Relaxed crystal structures

FeN3O3Cl (P63mc), relaxed in r2SCAN+rVV10:
{"group": "P6_3mc", "cell": {"a": 7.047, "c": 5.898}, "sites": [["Fe", "2b", "1/3", "2/3", 0], ["N", "6c", 0.207, 0.793, 0.104], ["Cl", "2b", "1/3", "2/3", 0.6204], ["O", "6c", 0.135, 0.865, 0.2287]]}

Mo3N4S7Cl4 (P1), relaxed in r2SCAN+rVV10:
{"group": "P1", "cell": {"a": 8.743, "b": 9.048, "c": 7.094, "alpha": 110.32, "beta": 58.4, "gamma": 118.32}, "sites": [["Mo", "1a", 0.15, -0.042, 0], ["Mo", "1a", 0.0404, 0.1972, 0.0093], ["Mo", "1a", -0.1967, -0.1351, -0.001], ["S", "1a", -0.1179, 0.0303, 0.296], ["S", "1a", -0.2909, 0.1038, 0.0525], ["S", "1a", -0.087, -0.3395, 0.0089], ["S", "1a", 0.3521, 0.2662, 0.0161], ["S", "1a", -0.0932, 0.0463, -0.2561], ["S", "1a", 0.0571, -0.2401, -0.2812], ["S", "1a", 0.3315, 0.1454, -0.2746], ["Cl", "1a", 0.1888, -0.0559, 0.3151], ["Cl", "1a", -0.0128, 0.4296, 0.2966], ["Cl", "1a", -0.5116, -0.2785, 0.2563], ["Cl", "1a", 0.4281, -0.1275, -0.1984], ["N", "1a", 0.167, 0.3956, -0.2066], ["N", "1a", -0.3292, -0.3271, -0.2339], ["N", "1a", 0.2191, 0.4774, -0.3277], ["N", "1a", -0.3837, -0.4238, -0.3513]]}

Mo3N4Te7I4 (P1), relaxed in r2SCAN+rVV10:
{"group": "P1", "cell": {"a": 9.967, "b": 9.786, "c": 8.164, "alpha": 106.92, "beta": 57.93, "gamma": 119.56}, "sites": [["Mo", "1a", 0.146, -0.041, 0], ["Mo", "1a", 0.0502, 0.1933, 0.0078], ["Mo", "1a", -0.1834, -0.1367, 0.0076], ["Te", "1a", -0.1216, 0.0122, 0.3071], ["Te", "1a", -0.2935, 0.1058, 0.0957], ["Te", "1a", -0.1113, -0.3544, 0.0755], ["Te", "1a", 0.35, 0.2808, 0.0434], ["Te", "1a", -0.0629, 0.0588, -0.2676], ["Te", "1a", 0.0656, -0.242, -0.2781], ["Te", "1a", 0.3463, 0.1602, -0.2943], ["I", "1a", 0.2005, -0.0651, 0.3162], ["I", "1a", -0.0159, 0.4276, 0.3175], ["I", "1a", -0.5294, -0.3098, 0.2923], ["I", "1a", 0.443, -0.1118, -0.1891], ["N", "1a", 0.1595, 0.3975, -0.146], ["N", "1a", -0.318, -0.2987, -0.1564], ["N", "1a", 0.2086, 0.4957, -0.232], ["N", "1a", -0.3835, -0.381, -0.2434]]}

Mo3N4S7Cl4 (P1), no spin, relaxed in r2SCAN+rVV10:
{"group": "P1", "cell": {"a": 9.297, "b": 8.901, "c": 6.925, "alpha": 114.58, "beta": 58.27, "gamma": 114.84}, "sites": [["Mo", "1a", 0.15, -0.042, 0], ["Mo", "1a", -0.0731, 0.157, 0.1993], ["Mo", "1a", -0.1844, -0.1862, 0.0313], ["S", "1a", -0.1071, -0.0566, 0.3495], ["S", "1a", -0.3777, 0.0092, 0.2485], ["S", "1a", 0.0282, -0.3558, -0.1223], ["S", "1a", 0.2318, 0.2744, 0.1686], ["S", "1a", -0.1945, 0.0302, -0.0806], ["S", "1a", 0.0745, -0.217, -0.3281], ["S", "1a", 0.206, 0.1971, -0.1324], ["Cl", "1a", 0.2532, -0.0731, 0.2345], ["Cl", "1a", -0.0834, 0.4326, 0.2189], ["Cl", "1a", -0.3622, -0.3817, -0.1793], ["Cl", "1a", 0.4521, -0.0559, -0.2907], ["N", "1a", -0.1883, 0.2686, 0.5765], ["N", "1a", -0.3712, -0.3649, 0.2534], ["N", "1a", -0.2547, 0.3152, 0.7677], ["N", "1a", -0.463, -0.4566, 0.3611]]}
